Relaxed crystal structures

CoRhAs (Pnma), relaxed in r2SCAN:
{"group": "Pnma", "cell": {"a": 5.992, "b": 3.74, "c": 6.924}, "sites": [["Co", "4c", 0.1396, 0.25, 0.0605], ["Rh", "4c", 0.036, 0.25, 0.6674], ["As", "4c", 0.2634, 0.25, 0.3731]]}
